Relaxed surfaces of PbSi11Ge12O48 (C2)

Miller indices refer to the conventional cell with roughly a = 17.3 Å, b = 9.9 Å, c = 11.2 Å, beta = 90.1°. A slab's termination, or an adsorbate's site, needn't be the most stable one. Unless it was free, the lattice is the bulk crystal's, which may come from another functional.

A (20-1) slab (24 Ge, 96 O, 2 Pb and 22 Si atoms), relaxed in r2SCAN with the first 67 atoms held:
144
Lattice="9.855 0 0 4.9275 14.0957 0 0 0 28.8927" pbc="T T F"
O 3.554 0.233 11.511
O 6.222 7.344 11.482
O 11.433 12.631 12.093
Ge 1.083 2.713 12.218
Si 8.43 9.683 12.347
Ge 5.99 2.759 12.435
O 9.091 5.64 12.411
Si 3.575 9.739 12.361
O 4.106 5.715 12.46
O 6.574 12.795 12.514
O 1.988 4.132 12.697
O 6.953 4.182 12.744
Ge 10.077 7.031 12.742
O 9.272 11.017 12.712
Si 2.58 0 12.78
Pb 7.75 0 12.78
O 9.305 3.001 12.762
O 4.345 3.079 12.849
Ge 5.15 7.065 12.819
O 11.88 9.914 12.817
O 4.377 11.095 12.798
O 6.915 9.964 12.863
O 1.646 1.3 13.047
O 9.034 8.38 13.101
O 4.163 8.456 13.149
Ge 10.917 11.337 13.125
Si 3.502 4.413 13.213
Si 8.503 4.356 13.199
Ge 6.01 11.383 13.343
O 6.505 1.465 13.467
O 8.482 13.863 14.05
O 11.149 6.752 14.079
O 6.155 6.787 14.196
O 13.905 13.635 14.33
O 8.656 4.594 14.801
O 3.599 4.673 14.814
O 11.051 11.849 14.798
O 6.135 11.647 15.063
O 9.229 10.194 15.601
Si 11.016 7.055 15.667
Ge 3.594 0.048 15.757
Si 6.11 7.086 15.79
O 1.651 2.976 15.902
O 6.678 2.986 15.899
O 4.197 10.148 15.932
O 9.461 7.33 16.019
Ge 13.558 14.052 15.985
O 4.587 1.422 16.139
O 6.96 8.441 16.12
O 11.861 8.385 16.056
Si 10.11 11.483 16.079
Ge 2.629 4.377 16.215
Ge 7.668 4.377 16.215
O 6.96 0.312 16.309
O 4.587 7.331 16.291
O 2.006 0.368 16.373
O 9.461 1.423 16.41
Ge 8.631 8.797 16.444
Si 5.182 11.366 16.351
O 6.678 5.767 16.531
O 11.506 5.777 16.528
O 9.124 12.701 16.498
Si 6.11 1.667 16.64
Ge 3.594 8.705 16.673
Si 1.161 1.698 16.763
O 14.157 12.655 16.829
O 11.062 11.201 17.366
O 4.351 4.366 7.774
O 5.452 3.542 8.339
O 9.504 4.018 8.326
O 7.009 11.057 8.293
O 11.98 11.089 8.406
O 4.681 12.716 8.768
O 8.937 1.462 8.865
O 11.48 8.291 9.007
O 4.134 1.348 9.056
O 6.34 8.419 9.09
Ge 3.649 5.169 9.233
Si 6.154 12.175 9.183
O 9.59 12.659 9.217
Ge 8.524 5.15 9.333
O 1.996 5.667 9.254
O 6.928 5.825 9.277
O 6.977 13.556 9.344
Si 11.104 12.104 9.419
Si 9.462 2.851 9.521
O 9.448 6.618 9.488
O 11.966 13.484 9.536
Si 4.834 2.679 9.633
O 4.491 6.632 9.631
Ge 13.637 13.978 9.583
Ge 12.038 9.798 9.654
Ge 7.013 9.901 9.671
Si 11.005 6.945 9.785
Ge 8.59 13.957 9.81
Si 6.038 7.037 9.881
O 3.811 3.776 10.287
O 8.395 3.752 10.427
O 0.937 2.594 10.456
O 10.909 10.861 10.513
O 6.026 11.148 10.481
O 5.966 2.285 10.734
O 3.558 9.525 10.722
O 8.354 9.471 10.714
O 9.132 0.169 11.26
O 11.142 7.25 11.379
O 3.708 4.052 17.529
O 8.728 4.255 17.602
O 6.149 11.05 17.615
O 8.797 9.32 18.072
O 3.748 0.354 18.349
O 6.05 1.938 18.281
O 1.134 1.897 18.415
O 10.919 7.537 18.432
O 3.409 8.814 18.427
O 8.54 0.329 18.484
Si 3.541 4.329 19.113
O 6.553 7.615 19.059
Ge 10.97 11.486 19.083
Si 8.579 4.376 19.217
Ge 6.063 6.059 19.178
Ge 4.681 1.515 19.302
Si 11.921 8.541 19.307
Ge 6.141 11.473 19.329
Ge 9.572 1.459 19.385
O 2.02 4.728 19.483
O 4.43 5.651 19.47
O 9.354 11.947 19.523
O 6.997 4.665 19.553
Ge 11.023 6.24 19.626
O 4.466 11.914 19.619
Si 8.564 13.364 19.597
O 7.008 12.986 19.727
Si 13.486 13.276 19.688
O 11.315 9.943 19.842
O 11.941 12.764 19.793
O 4.022 3.017 19.909
O 8.958 2.992 19.94
O 9.396 5.638 19.858
Pb 8.262 8.824 20.085
O 6.668 10.24 20.354
O 4.461 0.321 20.623
O 11.966 7.439 20.579
O 9.339 0.271 20.714

A (111) slab (24 Ge, 96 O, 2 Pb and 22 Si atoms), relaxed in r2SCAN with the first 64 atoms held:
144
Lattice="10.0004 0 0 4.814 14.0623 0 0 0 28.6738" pbc="T T F"
O 1.887 1.599 12.137
O 9.129 8.551 12.12
Si 13.543 12.689 12.127
O 6.741 1.694 12.24
Ge 6.066 5.637 12.214
Ge 11.057 5.573 12.237
O 4.101 8.566 12.254
Si 8.599 12.543 12.255
O 14.515 13.95 12.44
Ge 10.152 9.912 12.505
O 9.447 13.906 12.484
Si 2.706 2.938 12.593
Si 7.6 3.01 12.645
O 12.071 6.94 12.58
O 7.069 7.013 12.562
Ge 5.062 9.975 12.589
O 12.067 12.987 12.715
O 4.476 5.977 12.799
O 7.095 12.844 12.794
O 9.483 5.975 12.856
O 4.059 11.355 12.879
Ge 1.302 0.209 13.016
O 1.657 4.12 12.978
Si 8.585 7.319 13.03
Ge 6.211 0.262 13.061
O 6.606 4.222 13.063
Si 3.564 7.286 13.092
O 9.211 11.277 13.081
O 11.298 9.46 13.725
O 8.633 2.689 13.847
O 3.643 2.619 13.871
O 6.045 9.752 13.995
O 8.614 7.805 14.591
O 1.285 0.698 14.696
O 3.642 7.668 14.679
O 6.193 0.614 14.762
O 6.714 6.004 15.526
Ge 3.673 2.944 15.577
Ge 8.684 3.01 15.553
O 11.886 5.775 15.591
Si 5.922 10.066 15.582
O 9.127 13.049 15.606
O 14.271 13.153 15.57
Pb 10.996 9.938 15.686
O 4.661 4.353 15.858
O 9.699 4.373 15.911
O 6.716 11.447 15.939
O 11.92 11.742 15.933
Si 5.229 0.274 16.022
Si 0.334 0.389 15.977
Ge 7.589 7.456 15.96
O 7.085 3.377 16.102
Ge 2.786 7.169 16.107
O 4.383 10.331 16.051
O 2.077 3.219 16.204
O 9.327 1.61 16.34
Si 6.173 4.701 16.331
O 9.08 10.204 16.303
O 4.272 1.534 16.377
Si 11.215 4.572 16.439
O 6.488 8.751 16.353
Ge 13.574 11.838 16.443
Ge 8.337 11.769 16.478
O 11.702 8.366 16.759
Pb 0.901 1.245 7.895
O 6.897 0.015 8.172
O 9.71 6.765 8.314
O 4.671 6.862 8.251
O 4.248 4.303 8.831
O 6.617 11.019 8.826
O 11.438 11.328 8.82
O 9.027 4.25 8.869
O 4.503 1.453 9.037
O 1.955 2.75 8.969
O 12.053 8.701 8.998
Si 6.064 1.045 9.226
Ge 3.616 7.968 9.197
O 7.061 8.464 9.205
O 9.565 9.448 9.224
Ge 8.721 7.917 9.279
O 9.361 1.387 9.393
O 6.811 2.468 9.376
O 4.582 9.415 9.357
Si 9.61 5.604 9.524
Si 4.634 5.712 9.477
Si 11.099 9.904 9.536
Ge 11.994 12.858 9.473
O 6.644 13.916 9.464
Ge 3.54 2.868 9.557
Ge 8.499 2.809 9.735
Si 6.132 9.685 9.676
Ge 7.202 12.391 9.657
O 3.499 6.607 10.322
O 8.582 6.562 10.412
O 10.966 13.947 10.425
O 10.891 5.331 10.495
O 5.915 5.501 10.468
O 13.398 12.48 10.487
O 8.543 12.066 10.682
O 11.183 10.214 11.133
O 6.195 10.169 11.244
O 3.643 3.258 11.295
O 8.507 3.426 11.378
O 1.318 0.127 17.25
O 6.218 0.068 17.294
O 8.718 7.229 17.272
O 3.928 7.014 17.425
O 6.167 5.036 17.952
O 11.102 4.868 18.064
O 11.185 10.552 18.122
O 8.695 3.345 18.16
O 13.434 12.012 18.21
O 8.245 12.104 18.218
O 6.018 10.651 18.288
O 3.98 3.329 18.455
Si 8.697 7.454 18.884
Ge 1.199 0.429 18.967
Ge 6.209 0.38 19.008
Si 3.777 7.361 19.023
Ge 9.684 4.526 19.058
Si 12.117 11.575 19.074
Ge 4.988 4.595 19.161
Si 7.001 11.65 19.177
O 9.562 0.872 19.278
O 7.185 7.86 19.297
Ge 11.321 9.18 19.287
O 4.592 0.817 19.446
Si 8.717 2.243 19.396
O 12.235 7.708 19.385
O 9.685 8.621 19.427
Ge 6.229 9.298 19.42
O 2.176 1.733 19.578
O 7.208 1.686 19.597
Si 3.726 2.172 19.586
O 9.048 6.037 19.597
O 4.64 8.626 19.564
O 11.431 12.9 19.703
O 4.197 6.003 19.789
O 6.349 13 19.788
O 12.199 10.418 20.263
O 9.519 3.325 20.392
O 7.171 10.508 20.378
O 5.43 3.659 20.64
O 4.126 3.017 20.977

A (201) slab (24 Ge, 96 O, 2 Pb and 22 Si atoms), relaxed in r2SCAN with the first 59 atoms held:
144
Lattice="9.855 0 0 -4.9275 14.1551 0 0 0 28.1223" pbc="T T F"
O -0.551 8.07 11.405
O 1.207 10.401 11.414
O 4.345 7.967 11.46
Si 5.182 11.348 11.819
Ge 2.629 4.388 11.908
Ge 7.668 4.388 11.908
Si 0.255 11.583 11.997
O 9.305 0.706 12.411
O 4.345 0.809 12.356
O -3.72 12.529 12.402
O -1.2 5.707 12.459
O 3.599 5.676 12.533
O 1.988 7.861 12.518
Ge 1.083 0.108 12.56
Ge 5.99 0.33 12.567
Si -1.352 7.319 12.615
O 6.953 7.804 12.555
Si 3.502 7.292 12.666
O 1.196 12.738 12.662
O 4.302 10.573 12.954
O -0.731 10.883 13.078
O 1.651 3.747 13.191
O 6.678 3.746 13.181
O 1.646 0.572 14.13
O 6.505 1.02 14.072
O 4.106 7.71 14.112
O -0.764 7.775 14.05
Ge 3.703 11.055 14.513
O 4.05 12.762 14.507
Si 6.11 4.147 14.64
Si 1.161 4.274 14.64
O 6.155 5.766 14.734
O 1.294 5.888 14.728
Ge -1.333 11.255 14.657
O 4.587 3.602 14.757
O -0.394 3.866 14.822
O -2.921 10.579 14.82
O 2.033 10.655 14.78
O -1.373 12.979 14.796
Si 2.58 0 15.328
Pb 7.75 0 15.328
Ge 5.15 7.036 15.335
Ge 0.222 7.119 15.321
O 2.006 3.576 15.837
O 4.534 10.289 15.834
O 3.554 1.176 15.86
O 6.96 3.5 15.876
O 6.222 8.267 15.928
O 1.228 8.389 15.922
O -0.34 10.553 15.899
Ge 3.594 2.9 15.999
Si 6.089 9.881 16.016
Si 1.182 10.008 16.016
O 8.977 1.393 16.149
Ge 8.631 3.1 16.143
O -0.821 6.445 16.544
O -3.281 13.583 16.526
O 4.163 6.38 16.606
O 1.578 13.135 16.584
O 6.088 3.162 5.967
O -0.633 5.359 6.246
Ge 6.166 2.608 7.506
O 0.578 0.887 7.627
Ge -1.472 5.025 7.615
O 3.097 8.228 7.712
O 6.197 0.914 7.968
O 8.19 3.067 7.96
Pb -1.849 8.726 7.979
O 6.792 5.59 8.064
O 0.45 9.325 8.053
O -0.614 13.076 8.245
O 1.936 5.716 8.265
O 4.117 12.915 8.316
Ge -0.189 2.256 8.396
Si 1.948 9.215 8.447
O -2.265 10.727 8.685
Ge 3.125 6.849 8.764
O 2.746 10.573 8.784
Si -4.534 13.868 8.753
O 1.081 3.299 8.892
O 5.495 3.493 8.885
Si 0.441 14.09 8.948
O -0.568 5.343 9.158
Si 0.969 4.889 9.275
Si 5.849 5.043 9.267
O 4.473 5.962 9.338
Ge -1.7 12.177 9.305
Ge 3.025 12.131 9.446
O -3.221 13.235 9.372
O 6.673 7.913 9.666
O 1.598 13.116 9.654
O 4.377 0.897 9.849
O 9.324 1.018 9.791
O 1.988 8.164 9.838
O 6.544 5.024 10.73
O 1.552 5.146 10.761
O -0.773 12.18 10.845
O 4.06 12.097 10.855
Si 3.548 1.464 11.123
Ge 6.049 8.438 11.149
O 6.076 10.213 11.141
Si 8.53 1.472 11.238
O 3.538 3.101 11.16
O 8.66 3.088 11.244
O 2 0.975 11.324
O 6.984 1.04 11.279
Ge 1.077 8.66 11.32
O -3.036 10.597 17.313
O 6.061 1.279 17.404
O 1.874 10.592 17.374
O 4.275 3.309 17.563
O 3.954 13.072 17.617
O -0.658 3.508 17.71
O -1.024 12.688 17.656
Ge -4.258 13.702 17.974
Ge 0.311 13.829 18.014
O 7.039 5.872 18.069
O 2.03 5.988 18.08
Si -1.311 6.609 18.089
Si 3.462 6.699 18.056
Si 2.592 12.262 18.098
Si -2.18 11.66 18.284
Si 5.179 2.189 18.418
O -1.426 8.185 18.393
O 3.442 8.299 18.384
O 0.694 1.196 18.492
Ge 5.794 4.954 18.747
Ge 2.417 9.626 18.879
Si -0.022 2.603 18.963
O -3.355 12.592 18.971
O 1.462 12.954 19.035
O 4.396 0.945 19.097
O 4.467 5.937 19.149
O -0.468 5.868 19.225
O 3.259 11.12 19.184
O 5.984 3.35 19.319
O -1.369 10.779 19.365
O 1.188 3.585 19.464
Ge 1.182 5.341 19.543
O 0.979 9.073 19.606
Ge -0.822 9.165 19.755
O 8.677 2.304 20.014
O 1.939 6.024 20.899
O -1.297 8.58 21.272
